Relaxed point defects in CsAlSe2 (C2/c)

Each is one defect in a periodic cell, named by the atoms that it adds and removes. Nearby atoms may have rearranged, and its site needn't be the most stable one. Unless it was free, the lattice is the bulk crystal's, which may come from another functional.

Cs in place of one Se atom (Al12Cs13Se23, charge +1), relaxed in r2SCAN:
48
Lattice="0 -12.7743 0 0.8881 -6.3872 -11.1586 11.7057 -6.3872 0.1377" pbc="T T T"
Se 9.707 -17.858 -10.613
Se 6.025 -11.635 -10.412
Cs 2.91 -16.872 -9.923
Al 12.053 -13.043 -9.925
Al 7.931 -19.227 -9.792
Cs 8.099 -14.645 -9.686
Al 4.12 -12.877 -9.686
Cs 4.255 -8.435 -9.748
Cs 11.648 -20.669 -9.525
Se 10.53 -11.394 -8.984
Se 6.128 -17.903 -8.918
Se 2.331 -11.528 -8.862
Se 1.098 -7.598 -7.954
Se 8.495 -20.502 -7.842
Se 4.588 -14.258 -7.786
Al 10.969 -12.674 -7.009
Al 6.757 -19.134 -6.943
Al 2.873 -12.813 -6.91
Cs 6.871 -10.973 -6.898
Cs 10.783 -17.259 -6.78
Cs 2.946 -17.254 -6.255
Se 9.119 -14.009 -6.218
Se 1.035 -14.023 -5.993
Se 4.994 -7.662 -5.992
Se 7.461 -17.857 -5.048
Se 3.562 -11.545 -5.013
Se 11.42 -11.462 -4.98
Cs 5.795 -14.616 -4.197
Al 9.638 -12.837 -4.197
Cs 1.768 -8.269 -4.198
Cs 9.547 -8.21 -4.104
Al 5.708 -6.405 -4.085
Al 1.764 -12.813 -4.031
Se 7.833 -11.504 -3.369
Se 4.029 -4.996 -3.09
Se 11.776 -17.832 -2.916
Se 10.16 -14.114 -2.234
Se 6.342 -7.705 -2.178
Se 2.407 -14.112 -2.128
Cs 4.761 -10.966 -1.682
Al 8.353 -12.781 -1.405
Cs 0.544 -4.596 -1.439
Cs 8.393 -17.38 -1.315
Al 4.576 -6.395 -1.265
Al 0.468 -12.984 -1.214
Se 6.538 -14.121 -0.586
Se 10.247 -8.021 -0.552
Se 2.661 -7.66 -0.559

Cs in place of one Se atom (Al12Cs13Se23, charge +3), loosely relaxed in r2SCAN:
48
Lattice="0 -12.7743 0 0.8881 -6.3872 -11.1586 11.7057 -6.3872 0.1377" pbc="T T T"
Se 9.705 -17.766 -10.588
Se 6.074 -11.642 -10.365
Cs 2.827 -17.091 -10.137
Al 7.917 -19.168 -9.814
Al 4.154 -12.877 -9.668
Al 11.587 -13.26 -9.575
Cs 4.455 -8.52 -9.631
Cs 11.705 -20.618 -9.536
Cs 7.828 -14.741 -9.498
Se 6.041 -17.944 -8.926
Se 2.364 -11.505 -8.86
Se 10.444 -11.385 -8.906
Se 8.484 -20.495 -7.907
Se 1.154 -7.577 -7.949
Se 4.57 -14.259 -7.761
Al 6.756 -19.138 -6.948
Cs 10.759 -17.327 -6.868
Al 2.895 -12.776 -6.907
Cs 6.871 -10.998 -6.857
Al 11.021 -12.611 -6.845
Cs 3.113 -17.236 -6.295
Se 9.253 -14.014 -6.123
Se 1.086 -14.019 -5.945
Se 5.05 -7.684 -5.923
Se 7.475 -17.802 -5.102
Se 3.577 -11.449 -5.015
Se 11.559 -11.408 -4.903
Cs 9.42 -8.236 -4.379
Cs 5.876 -14.542 -4.235
Al 9.745 -12.79 -4.114
Al 1.822 -12.713 -4.103
Cs 1.835 -8.196 -4.132
Al 5.774 -6.359 -4.056
Se 7.936 -11.447 -3.363
Se 11.633 -17.814 -3.04
Se 4.093 -4.96 -3.04
Se 10.241 -14.054 -2.146
Se 6.48 -7.617 -2.139
Se 2.408 -13.961 -2.041
Al 0.283 -13.175 -1.759
Cs 4.885 -10.825 -1.69
Al 8.4 -12.709 -1.383
Cs 0.684 -4.671 -1.37
Cs 8.245 -17.204 -1.343
Al 4.653 -6.385 -1.234
Se 6.527 -14.009 -0.637
Se 10.321 -7.889 -0.457
Se 2.765 -7.719 -0.519

Cs in place of one Se atom (Al12Cs13Se23, charge -1), loosely relaxed in r2SCAN:
48
Lattice="0 -12.7743 0 0.8881 -6.3872 -11.1586 11.7057 -6.3872 0.1377" pbc="T T T"
Se 9.657 -17.819 -10.601
Se 6.023 -11.373 -10.596
Cs 8.429 -14.4 -9.759
Al 4.215 -12.704 -9.776
Al 0.896 -6.592 -9.79
Al 7.901 -19.207 -9.746
Cs 2.986 -16.519 -9.727
Cs 11.627 -20.732 -9.622
Cs 4.114 -8.346 -9.624
Se 2.32 -11.557 -8.906
Se 6.136 -17.902 -8.795
Se 10.746 -11.438 -8.753
Se 4.94 -13.997 -7.91
Se 8.547 -20.517 -7.845
Se 0.766 -8.084 -7.573
Al 3.026 -12.85 -7.006
Al 6.805 -19.197 -6.885
Cs 10.562 -17.385 -6.941
Al 10.859 -12.868 -6.863
Cs 6.947 -10.959 -6.944
Cs 2.721 -5.191 -6.501
Se 1.418 -14.391 -6.173
Se 8.847 -14.009 -6.114
Se 5.123 -7.836 -5.939
Se 3.539 -11.534 -5.104
Se 7.477 -17.906 -5
Se 11.318 -11.582 -4.84
Cs 5.562 -14.648 -4.202
Al 1.735 -12.934 -4.234
Al 9.472 -12.867 -4.122
Al 5.726 -6.455 -4.086
Cs 1.499 -8.571 -3.995
Cs 9.594 -8.315 -4
Se 11.484 -18.124 -3.622
Se 7.685 -11.498 -3.303
Se 3.966 -5.046 -3.281
Se 10.022 -14.123 -2.155
Se 2.411 -13.891 -2.182
Se 6.334 -7.667 -2.121
Cs 4.552 -10.967 -1.659
Al 8.236 -12.763 -1.357
Al 4.562 -6.274 -1.351
Cs 0.616 -4.318 -1.447
Cs 8.641 -17.431 -1.273
Al 0.614 -12.253 -1.261
Se 2.654 -7.489 -0.611
Se 6.441 -14.095 -0.514
Se 10.562 -7.645 -0.468

Cs in place of one Se atom (Al12Cs13Se23, charge -3), relaxed in r2SCAN:
48
Lattice="0 -12.7743 0 0.8881 -6.3872 -11.1586 11.7057 -6.3872 0.1377" pbc="T T T"
Se 5.991 -11.226 -10.648
Se 9.871 -17.945 -10.505
Cs 3.357 -8.124 -10.095
Cs 3.427 -16.373 -9.767
Cs 8.632 -14.564 -9.827
Al 4.192 -12.521 -9.793
Al 12.225 -11.935 -9.807
Cs 11.67 -21.063 -9.597
Al 8.075 -19.286 -9.65
Se 2.301 -11.417 -8.891
Se 6.328 -17.924 -8.761
Se 9.957 -11.535 -8.671
Se 4.952 -13.82 -7.929
Se 8.691 -20.536 -7.712
Se 0.755 -7.975 -7.396
Al 2.986 -12.751 -7.018
Cs 10.736 -17.401 -6.854
Al 10.726 -12.884 -6.878
Cs 6.942 -10.94 -6.866
Al 6.899 -19.245 -6.841
Cs 2.636 -5.095 -6.536
Se 1.284 -14.227 -6.319
Se 8.828 -14.14 -5.972
Se 5.133 -7.828 -5.994
Se 3.563 -11.567 -5.056
Se 7.58 -18.028 -4.911
Se 11.18 -11.451 -4.916
Cs 5.687 -14.748 -4.314
Al 1.781 -13.04 -4.174
Al 9.494 -12.875 -4.086
Al 5.757 -6.553 -4.075
Cs 1.662 -8.575 -3.95
Cs 9.719 -8.244 -3.776
Se 11.603 -18.072 -3.522
Se 4.029 -5.103 -3.351
Se 7.729 -11.519 -3.17
Se 2.623 -14.526 -2.632
Se 10.175 -14.109 -2.148
Se 6.253 -7.773 -2.07
Cs 4.527 -11.445 -1.62
Cs 0.478 -4.391 -1.52
Cs 8.611 -17.436 -1.295
Al 8.373 -12.824 -1.284
Al 4.569 -6.22 -1.347
Al 0.665 -11.655 -1.149
Se 2.578 -7.297 -0.609
Se 6.638 -14.204 -0.401
Se 10.88 -7.397 -0.327

Cs in place of one Se atom (Al12Cs13Se23, charge +2, atomic moments summing to 0.4 μB), relaxed in r2SCAN:
48
Lattice="0 -12.7743 0 0.8881 -6.3872 -11.1586 11.7057 -6.3872 0.1377" pbc="T T T"
Se 9.704 -17.823 -10.637
Se 6.036 -11.663 -10.383
Cs 2.893 -16.97 -9.996
Al 7.938 -19.208 -9.804
Al 11.875 -13.123 -9.839
Al 4.109 -12.879 -9.672
Cs 4.385 -8.492 -9.677
Cs 7.94 -14.705 -9.621
Cs 11.673 -20.632 -9.539
Se 10.519 -11.376 -9.012
Se 6.112 -17.918 -8.922
Se 2.336 -11.515 -8.834
Se 1.15 -7.554 -7.998
Se 8.498 -20.495 -7.862
Se 4.548 -14.277 -7.779
Al 10.997 -12.637 -6.995
Al 6.76 -19.133 -6.942
Al 2.861 -12.809 -6.887
Cs 6.845 -10.965 -6.878
Cs 10.743 -17.292 -6.824
Cs 3.003 -17.235 -6.257
Se 9.17 -13.993 -6.24
Se 5.007 -7.662 -5.974
Se 1.032 -14.019 -5.938
Se 7.464 -17.847 -5.055
Se 3.564 -11.541 -4.98
Se 11.466 -11.441 -4.988
Cs 5.847 -14.607 -4.227
Al 9.677 -12.827 -4.207
Cs 1.804 -8.246 -4.166
Cs 9.471 -8.238 -4.214
Al 5.72 -6.393 -4.073
Al 1.773 -12.79 -4.017
Se 7.866 -11.5 -3.395
Se 4.052 -4.98 -3.064
Se 11.72 -17.829 -2.899
Se 10.18 -14.108 -2.245
Se 6.372 -7.684 -2.163
Se 2.395 -14.07 -2.046
Cs 4.834 -10.93 -1.683
Al 0.365 -13.082 -1.386
Al 8.373 -12.769 -1.422
Cs 0.595 -4.664 -1.443
Cs 8.289 -17.31 -1.348
Al 4.588 -6.398 -1.248
Se 6.545 -14.09 -0.604
Se 10.248 -8.029 -0.51
Se 2.673 -7.674 -0.544

Cs in place of one Se atom (Al12Cs13Se23, charge -2, atomic moments summing to 0.2 μB), loosely relaxed in r2SCAN:
48
Lattice="0 -12.7743 0 0.8881 -6.3872 -11.1586 11.7057 -6.3872 0.1377" pbc="T T T"
Se 5.966 -11.265 -10.637
Se 9.885 -17.951 -10.498
Cs 3.606 -8.171 -9.991
Cs 3.456 -16.465 -9.848
Cs 8.548 -14.562 -9.792
Al 4.161 -12.569 -9.803
Cs 11.708 -21.105 -9.585
Al 8.09 -19.291 -9.643
Al 12.299 -12.231 -9.613
Se 2.286 -11.427 -8.904
Se 6.348 -17.917 -8.766
Se 9.984 -11.49 -8.686
Se 4.905 -13.884 -7.943
Se 8.696 -20.53 -7.692
Se 0.72 -7.826 -7.622
Al 2.979 -12.76 -7.037
Cs 10.755 -17.352 -6.86
Al 10.672 -12.821 -6.864
Cs 6.903 -10.942 -6.899
Al 6.9 -19.224 -6.837
Cs 2.661 -4.976 -6.535
Se 1.279 -14.232 -6.293
Se 8.837 -14.134 -5.969
Se 5.107 -7.788 -6.003
Se 3.56 -11.544 -5.097
Se 7.553 -17.985 -4.908
Se 11.211 -11.48 -4.889
Cs 5.647 -14.714 -4.275
Al 1.77 -12.993 -4.226
Al 9.499 -12.886 -4.065
Cs 1.639 -8.489 -4.087
Al 5.726 -6.509 -4.082
Cs 9.698 -8.229 -3.845
Se 11.622 -18.043 -3.491
Se 3.986 -5.071 -3.334
Se 7.746 -11.524 -3.166
Se 2.539 -14.332 -2.511
Se 10.173 -14.131 -2.138
Se 6.243 -7.736 -2.086
Cs 4.555 -11.338 -1.671
Cs 0.482 -4.376 -1.488
Al 4.528 -6.232 -1.352
Cs 8.659 -17.448 -1.257
Al 8.377 -12.831 -1.27
Al 0.775 -12.009 -1.153
Se 2.541 -7.329 -0.628
Se 6.624 -14.197 -0.398
Se 10.844 -7.47 -0.3

Al in place of one Se atom (Al13Cs12Se23, charge +1), relaxed in r2SCAN:
48
Lattice="0 -12.7743 0 0.8881 -6.3872 -11.1586 11.7057 -6.3872 0.1377" pbc="T T T"
Se 9.846 -17.851 -10.608
Se 6.071 -11.536 -10.484
Al 11.671 -13.354 -10.022
Al 1.717 -17.834 -9.89
Al 8.066 -19.205 -9.776
Cs 4.421 -8.343 -9.756
Cs 7.859 -14.733 -9.7
Cs 11.986 -20.672 -9.555
Al 4.215 -12.773 -9.608
Se 10.553 -11.421 -9.143
Se 6.215 -17.933 -8.923
Se 2.445 -11.387 -8.764
Se 1.173 -7.455 -8.164
Se 8.637 -20.483 -7.828
Se 4.802 -13.971 -7.623
Al 11.026 -12.591 -7.057
Al 6.835 -19.151 -6.959
Cs 6.836 -10.899 -6.863
Cs 10.752 -17.327 -6.797
Al 2.977 -12.653 -6.794
Cs 3.249 -17.09 -6.585
Se 9.222 -13.945 -6.294
Se 5.045 -7.679 -6.049
Se 1.164 -13.965 -5.942
Se 7.422 -17.825 -5.052
Se 11.538 -11.385 -5.085
Se 3.543 -11.415 -4.826
Al 9.717 -12.744 -4.257
Cs 9.534 -8.203 -4.258
Cs 5.71 -14.548 -4.087
Cs 1.839 -8.196 -4.073
Al 5.68 -6.42 -4.115
Al 1.744 -12.742 -3.959
Se 7.884 -11.462 -3.398
Se 3.939 -5.067 -3.16
Se 11.649 -17.827 -2.91
Se 10.246 -14.038 -2.308
Se 6.295 -7.717 -2.207
Se 2.33 -14.033 -2.007
Cs 8.294 -17.299 -1.434
Al 8.446 -12.718 -1.431
Cs 4.573 -10.923 -1.359
Cs 0.669 -4.628 -1.437
Al 4.537 -6.393 -1.267
Al 0.341 -12.95 -1.232
Se 10.131 -8.129 -0.734
Se 6.646 -14.067 -0.589
Se 2.747 -7.712 -0.36

Al in place of one Se atom (Al13Cs12Se23, charge +3), relaxed in r2SCAN:
48
Lattice="0 -12.7743 0 0.8881 -6.3872 -11.1586 11.7057 -6.3872 0.1377" pbc="T T T"
Se 9.766 -17.82 -10.606
Se 5.701 -11.937 -10.535
Al 11.94 -12.489 -9.796
Al 8.003 -19.204 -9.735
Cs 4.405 -8.518 -9.619
Cs 7.965 -14.723 -9.544
Al 3.936 -13.147 -9.529
Cs 11.673 -20.714 -9.327
Se 6.139 -17.941 -8.901
Se 10.212 -11.225 -8.885
Se 2.263 -11.637 -8.791
Se 1.177 -7.249 -8.145
Se 8.574 -20.473 -7.785
Se 4.6 -14.232 -7.564
Al 10.968 -12.537 -6.974
Al 6.776 -19.156 -6.938
Cs 10.643 -17.328 -6.931
Cs 6.951 -11.043 -6.927
Cs 3.085 -17.294 -6.66
Al 2.92 -12.717 -6.748
Se 9.297 -14.038 -6.162
Se 5.07 -7.807 -6.068
Se 1.06 -13.767 -5.639
Se 7.352 -17.91 -4.969
Se 3.822 -11.379 -4.958
Se 11.505 -11.377 -4.968
Cs 1.807 -8.125 -4.614
Cs 5.894 -14.646 -4.154
Cs 9.399 -8.35 -4.233
Al 9.78 -12.831 -4.144
Al 5.626 -6.558 -4.127
Al 2.101 -12.56 -3.916
Se 7.908 -11.598 -3.338
Se 3.75 -5.343 -3.183
Se 0.483 -10.928 -2.846
Se 10.306 -14.12 -2.17
Se 6.29 -7.849 -2.197
Se 2.583 -13.878 -1.941
Cs 8.168 -17.334 -1.357
Al 0.611 -12.833 -1.378
Al 8.461 -12.827 -1.356
Cs 4.982 -11.046 -1.424
Al 4.437 -6.674 -1.391
Cs 0.535 -4.575 -1.361
Se 6.656 -14.163 -0.502
Al 1.172 -10.298 -0.53
Se 10.426 -7.489 -0.483
Se 2.464 -8.236 -0.357

Al in place of one Se atom (Al13Cs12Se23, charge -3), relaxed in r2SCAN:
48
Lattice="0 -12.7743 0 0.8881 -6.3872 -11.1586 11.7057 -6.3872 0.1377" pbc="T T T"
Se 6.033 -11.411 -10.598
Se 9.891 -17.877 -10.487
Al 2.326 -17.401 -10.533
Cs 8.3 -14.565 -9.782
Al 4.23 -12.772 -9.778
Cs 3.994 -8.075 -9.769
Al 12.217 -12.568 -9.722
Cs 11.829 -21.031 -9.551
Al 8.095 -19.2 -9.624
Se 2.427 -11.45 -8.919
Se 6.359 -17.812 -8.776
Se 10.01 -11.561 -8.692
Se 4.86 -14.043 -7.848
Se 8.686 -20.491 -7.693
Se 0.736 -7.825 -7.744
Al 3.022 -12.764 -7.011
Al 6.913 -19.124 -6.868
Cs 2.886 -17.423 -6.935
Al 10.701 -12.842 -6.858
Cs 6.889 -10.963 -6.922
Cs 10.767 -17.355 -6.847
Se 1.223 -14.117 -6.241
Se 5.114 -7.703 -6.05
Se 8.877 -14.143 -5.911
Se 3.594 -11.522 -5.058
Se 7.529 -17.883 -4.92
Se 11.317 -11.522 -4.899
Al 1.753 -12.886 -4.23
Cs 5.615 -14.626 -4.085
Cs 1.699 -8.333 -4.147
Al 5.71 -6.429 -4.119
Al 9.538 -12.835 -4.043
Cs 9.698 -8.217 -3.926
Se 11.654 -17.95 -3.401
Se 3.918 -5.071 -3.337
Se 7.751 -11.48 -3.181
Se 2.362 -14.211 -2.404
Se 6.291 -7.693 -2.187
Se 10.191 -14.057 -2.091
Cs 4.438 -11 -1.382
Al 4.522 -6.285 -1.367
Cs 0.577 -4.471 -1.382
Al 8.379 -12.75 -1.257
Cs 8.757 -17.393 -1.18
Al 0.69 -12.526 -1.189
Se 2.701 -7.577 -0.573
Se 6.616 -14.109 -0.391
Se 10.513 -7.738 -0.446

Al in place of one Se atom (Al13Cs12Se23, charge +2, atomic moments summing to 0.4 μB), loosely relaxed in r2SCAN:
48
Lattice="0 -12.7743 0 0.8881 -6.3872 -11.1586 11.7057 -6.3872 0.1377" pbc="T T T"
Se 9.8 -17.839 -10.587
Se 5.754 -11.843 -10.568
Al 12.026 -12.488 -9.867
Al 8.026 -19.206 -9.712
Cs 4.366 -8.477 -9.683
Cs 8.078 -14.633 -9.613
Al 3.993 -13.095 -9.599
Cs 11.748 -20.715 -9.221
Se 6.18 -17.911 -8.877
Se 10.224 -11.28 -8.931
Se 2.338 -11.56 -8.808
Se 1.18 -7.249 -8.131
Se 8.584 -20.464 -7.75
Se 4.642 -14.184 -7.613
Al 10.957 -12.551 -7.007
Cs 6.95 -11.045 -6.964
Al 6.782 -19.151 -6.917
Cs 10.705 -17.296 -6.906
Al 2.948 -12.699 -6.785
Cs 3.068 -17.239 -6.654
Se 9.284 -14.047 -6.158
Se 5.058 -7.783 -6.06
Se 1.079 -13.809 -5.75
Se 11.464 -11.358 -4.995
Se 7.37 -17.907 -4.95
Se 3.768 -11.406 -4.933
Cs 1.755 -8.146 -4.576
Al 9.736 -12.803 -4.155
Cs 5.821 -14.672 -4.111
Cs 9.463 -8.265 -4.119
Al 5.633 -6.557 -4.1
Al 2.043 -12.645 -3.937
Se 7.866 -11.574 -3.324
Se 3.775 -5.33 -3.17
Se 0.404 -11.06 -2.859
Se 10.293 -14.094 -2.2
Se 6.271 -7.87 -2.19
Se 2.57 -14.057 -2.066
Cs 8.204 -17.384 -1.353
Al 8.454 -12.815 -1.354
Cs 4.807 -11.086 -1.366
Al 4.394 -6.708 -1.354
Al 0.717 -12.876 -1.267
Cs 0.59 -4.571 -1.329
Se 6.667 -14.166 -0.478
Al 0.81 -10.246 -0.495
Se 10.479 -7.59 -0.49
Se 2.52 -8.172 -0.38

Al in place of one Se atom (Al13Cs12Se23, charge -2, atomic moments summing to 0.2 μB), relaxed in r2SCAN:
48
Lattice="0 -12.7743 0 0.8881 -6.3872 -11.1586 11.7057 -6.3872 0.1377" pbc="T T T"
Se 6.006 -11.403 -10.589
Se 9.893 -17.888 -10.506
Al 2.363 -17.485 -10.52
Cs 8.256 -14.577 -9.756
Al 4.215 -12.77 -9.761
Cs 4.01 -8.081 -9.78
Al 8.093 -19.215 -9.652
Al 12.16 -12.629 -9.682
Cs 11.914 -21.02 -9.556
Se 2.414 -11.441 -8.909
Se 6.337 -17.841 -8.814
Se 10.064 -11.527 -8.746
Se 4.841 -14.035 -7.827
Se 0.769 -7.794 -7.791
Se 8.693 -20.484 -7.711
Al 3.012 -12.742 -6.991
Al 6.903 -19.13 -6.892
Cs 2.933 -17.36 -6.888
Cs 10.773 -17.342 -6.851
Al 10.729 -12.808 -6.881
Cs 6.903 -10.951 -6.928
Se 1.209 -14.09 -6.204
Se 5.104 -7.699 -6.053
Se 8.908 -14.111 -5.962
Se 7.504 -17.858 -4.958
Se 3.579 -11.495 -5.04
Se 11.342 -11.507 -4.927
Al 1.749 -12.851 -4.212
Cs 1.727 -8.292 -4.169
Cs 5.629 -14.6 -4.102
Al 9.563 -12.83 -4.069
Al 5.699 -6.409 -4.13
Cs 9.672 -8.21 -3.967
Se 11.643 -17.919 -3.349
Se 3.903 -5.061 -3.322
Se 7.785 -11.476 -3.201
Se 2.346 -14.177 -2.364
Se 6.302 -7.653 -2.187
Se 10.194 -14.078 -2.124
Cs 4.513 -10.949 -1.406
Al 4.509 -6.282 -1.361
Cs 0.556 -4.489 -1.391
Al 8.39 -12.764 -1.279
Al 0.684 -12.572 -1.268
Cs 8.613 -17.389 -1.235
Se 2.7 -7.591 -0.556
Se 6.613 -14.115 -0.425
Se 10.518 -7.708 -0.438

Al in place of one Cs atom (Al13Cs11Se24, charge +2), relaxed in r2SCAN:
48
Lattice="0 -12.7743 0 0.8881 -6.3872 -11.1586 11.7057 -6.3872 0.1377" pbc="T T T"
Se 1.888 -17.518 -10.696
Se 9.762 -17.814 -10.612
Se 6.061 -11.589 -10.489
Al 8.043 -19.231 -9.761
Al 11.917 -22.479 -9.656
Al 4.219 -12.902 -9.673
Cs 4.362 -8.392 -9.732
Cs 7.884 -14.757 -9.646
Al 11.988 -12.782 -9.625
Se 6.187 -17.979 -8.897
Se 2.426 -11.549 -8.846
Se 10.337 -11.181 -8.669
Se 8.636 -20.549 -7.854
Se 1.117 -7.519 -7.891
Se 4.816 -14.11 -7.696
Cs 10.839 -17.467 -7.056
Al 6.872 -19.184 -6.951
Al 2.981 -12.805 -6.891
Cs 3.209 -17.265 -6.765
Cs 6.752 -10.963 -6.834
Al 11.104 -12.674 -6.69
Se 9.205 -13.945 -6.157
Se 1.191 -14.129 -6.028
Se 5.099 -7.722 -6.018
Se 7.493 -17.854 -5.069
Se 3.536 -11.483 -4.963
Se 11.612 -11.471 -4.759
Cs 9.559 -8.265 -4.209
Cs 5.7 -14.59 -4.123
Al 1.721 -12.775 -4.134
Al 9.697 -12.787 -4.086
Al 5.738 -6.413 -4.117
Cs 1.862 -8.27 -4.03
Se 11.519 -17.829 -3.318
Se 7.863 -11.491 -3.319
Se 3.972 -5.084 -3.186
Se 10.155 -14.155 -2.172
Se 6.385 -7.699 -2.207
Se 2.233 -13.895 -2.045
Cs 8.182 -17.267 -1.469
Al 0.313 -12.649 -1.524
Al 8.381 -12.772 -1.353
Cs 4.679 -10.922 -1.44
Al 4.565 -6.425 -1.297
Cs 0.55 -4.73 -1.188
Se 6.557 -14.094 -0.549
Se 2.797 -7.795 -0.452
Se 10.3 -7.52 -0.348

Al in place of one Cs atom (Al13Cs11Se24, charge +1, atomic moments summing to 0.4 μB), relaxed in r2SCAN:
48
Lattice="0 -12.7743 0 0.8881 -6.3872 -11.1586 11.7057 -6.3872 0.1377" pbc="T T T"
Se 1.904 -17.537 -10.672
Se 9.761 -17.826 -10.615
Se 6.097 -11.583 -10.486
Al 8.031 -19.237 -9.759
Cs 7.895 -14.756 -9.656
Al 4.238 -12.862 -9.654
Cs 4.375 -8.378 -9.733
Al 11.963 -22.429 -9.632
Al 11.991 -12.778 -9.63
Se 6.175 -17.969 -8.906
Se 2.494 -11.466 -8.806
Se 10.351 -11.175 -8.71
Se 1.079 -7.535 -7.89
Se 8.607 -20.541 -7.843
Se 4.819 -14.107 -7.692
Cs 10.844 -17.533 -7.074
Al 6.835 -19.194 -6.957
Al 2.995 -12.786 -6.885
Cs 3.195 -17.278 -6.751
Cs 6.752 -10.946 -6.831
Al 11.049 -12.671 -6.728
Se 9.167 -13.96 -6.171
Se 1.219 -14.14 -6.033
Se 5.056 -7.722 -6.021
Se 7.46 -17.855 -5.075
Se 3.553 -11.494 -4.935
Se 11.568 -11.474 -4.791
Cs 9.55 -8.255 -4.212
Cs 5.698 -14.597 -4.129
Al 1.733 -12.795 -4.13
Al 9.67 -12.813 -4.102
Al 5.714 -6.424 -4.12
Cs 1.863 -8.257 -4.037
Se 11.544 -17.836 -3.306
Se 7.851 -11.494 -3.328
Se 3.967 -5.076 -3.172
Se 10.175 -14.139 -2.182
Se 6.374 -7.707 -2.21
Se 2.247 -13.923 -2.052
Cs 8.194 -17.267 -1.486
Al 0.353 -12.645 -1.504
Al 8.384 -12.778 -1.364
Cs 4.661 -10.929 -1.421
Al 4.576 -6.418 -1.289
Cs 0.551 -4.764 -1.172
Se 6.555 -14.093 -0.561
Se 2.803 -7.772 -0.423
Se 10.325 -7.527 -0.357

One Cs vacancy (Al32Cs31Se64, charge -1), relaxed in r2SCAN:
127
Lattice="4.79 -12.7743 -11.1127 4.79 12.7743 -11.1127 18.0026 0 -5.3727" pbc="T T T"
Se 25.187 1.229 -25.346
Al 17.982 0.038 -23.522
Cs 21.91 1.817 -23.48
Al 25.783 -0.039 -23.43
Se 16.182 -1.295 -22.68
Se 23.981 -1.362 -22.565
Se 22.467 -5.087 -21.55
Se 18.588 1.304 -21.586
Cs 12.879 -1.834 -20.779
Al 8.982 -0.086 -20.836
Cs 20.683 -1.853 -20.684
Al 16.783 -0.024 -20.745
Cs 16.776 4.56 -20.748
Al 20.677 6.348 -20.705
Se 18.845 -5.074 -19.907
Se 14.989 1.321 -19.906
Se 22.799 1.283 -19.803
Se 9.584 -1.368 -18.899
Se 21.24 -7.662 -18.784
Se 17.376 -1.29 -18.805
Se 13.536 5.105 -18.82
Se 21.284 5.072 -18.77
Cs 11.551 1.948 -18.169
Al 11.681 -6.362 -18.013
Cs 7.776 -4.587 -18.034
Cs 15.599 -4.542 -17.963
Al 15.577 0.052 -17.968
Al 19.441 -6.334 -17.948
Cs 19.49 1.818 -17.923
Al 19.49 6.411 -17.921
Cs 23.396 8.185 -17.899
Se 17.635 -7.669 -17.114
Se 13.775 -1.275 -17.13
Se 9.931 5.113 -17.149
Se 17.695 5.071 -17.078
Se 21.581 -1.316 -17.023
Se 21.59 11.408 -17.034
Se 12.281 -5.079 -16.087
Se 19.951 -4.985 -16.053
Se 8.38 1.248 -16.119
Se 16.184 1.318 -16.032
Se 12.327 7.699 -16.024
Se 20.101 7.674 -15.983
Al 6.582 -0.076 -15.269
Cs 6.617 4.566 -15.349
Cs 14.396 -8.216 -15.186
Al 10.491 -6.423 -15.229
Al 18.251 -6.41 -15.173
Cs 10.503 -1.827 -15.243
Al 14.375 -0.007 -15.196
Cs 14.378 4.552 -15.195
Al 10.519 6.356 -15.212
Cs 18.298 10.942 -15.153
Cs 18.245 -1.825 -15.123
Al 18.295 6.346 -15.145
Se 8.706 -5.089 -14.369
Se 8.707 7.687 -14.38
Se 12.588 -11.468 -14.345
Se 16.437 -5.088 -14.306
Se 12.581 1.326 -14.347
Se 16.505 7.694 -14.311
Se 20.398 1.294 -14.25
Se 11.112 -7.704 -13.31
Se 18.834 -7.7 -13.253
Se 7.169 -1.351 -13.331
Se 14.98 -1.284 -13.262
Se 11.098 5.077 -13.266
Se 14.992 11.478 -13.254
Se 18.891 5.075 -13.207
Cs 9.262 -10.956 -12.452
Cs 21.056 -4.706 -12.487
Al 5.386 0.004 -12.496
Cs 9.281 1.824 -12.47
Al 9.321 -6.368 -12.434
Al 17.058 -6.372 -12.386
Cs 13.191 -4.554 -12.411
Al 13.193 0.062 -12.411
Al 9.296 6.416 -12.446
Al 17.091 6.418 -12.373
Cs 13.191 8.221 -12.411
Cs 5.323 -4.706 -12.333
Cs 17.101 1.824 -12.349
Se 7.546 -7.697 -11.568
Se 11.405 -1.283 -11.561
Se 7.493 5.075 -11.613
Se 15.286 5.081 -11.556
Se 15.266 -7.707 -11.511
Se 19.214 -1.347 -11.488
Se 5.99 -11.546 -10.584
Se 5.987 1.291 -10.568
Se 9.944 -5.086 -10.514
Se 17.676 -5.095 -10.451
Se 13.805 1.322 -10.472
Se 9.882 7.69 -10.507
Cs 8.141 -1.825 -9.697
Al 4.191 -0.045 -9.722
Cs 4.193 4.559 -9.724
Al 8.089 6.345 -9.675
Al 8.13 -6.408 -9.647
Cs 15.884 -1.828 -9.577
Al 12.009 -0.009 -9.625
Cs 12.007 4.551 -9.626
Al 15.862 6.358 -9.608
Se 6.432 -4.982 -8.764
Se 10.202 1.319 -8.788
Se 6.284 7.676 -8.838
Se 14.101 -5.079 -8.733
Se 18.005 1.252 -8.698
Se 4.801 -1.317 -7.793
Se 12.608 -1.279 -7.692
Se 8.686 5.071 -7.741
Al 6.941 -6.334 -6.871
Cs 10.783 -4.541 -6.857
Al 2.996 0.008 -6.949
Al 10.808 0.052 -6.852
Cs 6.893 1.819 -6.896
Cs 14.831 1.947 -6.649
Se 5.096 5.075 -6.052
Se 9.007 -1.288 -6.015
Se 3.587 1.283 -5.013
Se 11.398 1.319 -4.914
Al 1.799 -0.075 -4.175
Cs 5.704 -1.854 -4.136
Al 9.602 -0.022 -4.075
Cs 1.766 4.567 -4.097
Se 2.402 -1.362 -2.254
Al 0.602 -0.036 -1.389
